Relaxed crystal structures

RbUBr6 (R-3), relaxed in r2SCAN+rVV10:
{"group": "R-3", "cell": {"a": 10.16, "c": 9.24}, "sites": [["Rb", "3a", 0, 0, 0], ["U", "3b", 0, 0, 0.5], ["Br", "18f", 0.0565, 0.2362, 0.6709]]}

CsUBr6 (R-3), relaxed in r2SCAN+rVV10:
{"group": "R-3", "cell": {"a": 10.21, "c": 9.441}, "sites": [["Cs", "3a", 0, 0, 0], ["U", "3b", 0, 0, 0.5], ["Br", "18f", 0.0554, 0.2353, 0.6669]]}

RbUI6 (R-3), relaxed in r2SCAN+rVV10:
{"group": "R-3", "cell": {"a": 11.1, "c": 9.851}, "sites": [["Rb", "3a", 0, 0, 0], ["U", "3b", 0, 0, 0.5], ["I", "18f", 0.053, 0.2354, 0.6728]]}

RbTaI6 (R-3), relaxed in r2SCAN+rVV10:
{"group": "R-3", "cell": {"a": 10.772, "c": 9.571}, "sites": [["Rb", "3a", 0, 0, 0], ["Ta", "3b", 0, 0, 0.5], ["I", "18f", 0.0502, 0.2285, 0.6667]]}

RbUCl6 (R-3), relaxed in r2SCAN+rVV10:
{"group": "R-3", "cell": {"a": 9.544, "c": 8.87}, "sites": [["Rb", "3a", 0, 0, 0], ["U", "3b", 0, 0, 0.5], ["Cl", "18f", 0.058, 0.2362, 0.669]]}

RbTaCl6 (R-3), relaxed in r2SCAN+rVV10:
{"group": "R-3", "cell": {"a": 9.323, "c": 8.554}, "sites": [["Rb", "3a", 0, 0, 0], ["Ta", "3b", 0, 0, 0.5], ["Cl", "18f", 0.0572, 0.228, 0.6604]]}

KUBr6 (R-3), relaxed in r2SCAN+rVV10:
{"group": "R-3", "cell": {"a": 10.179, "c": 9.077}, "sites": [["K", "3a", 0, 0, 0], ["U", "3b", 0, 0, 0.5], ["Br", "18f", 0.0546, 0.2349, 0.6743]]}

KTaCl6 (R-3), relaxed in r2SCAN+rVV10:
{"group": "R-3", "cell": {"a": 9.305, "c": 8.366}, "sites": [["K", "3a", 0, 0, 0], ["Ta", "3b", 0, 0, 0.5], ["Cl", "18f", 0.0579, 0.2283, 0.6643]]}
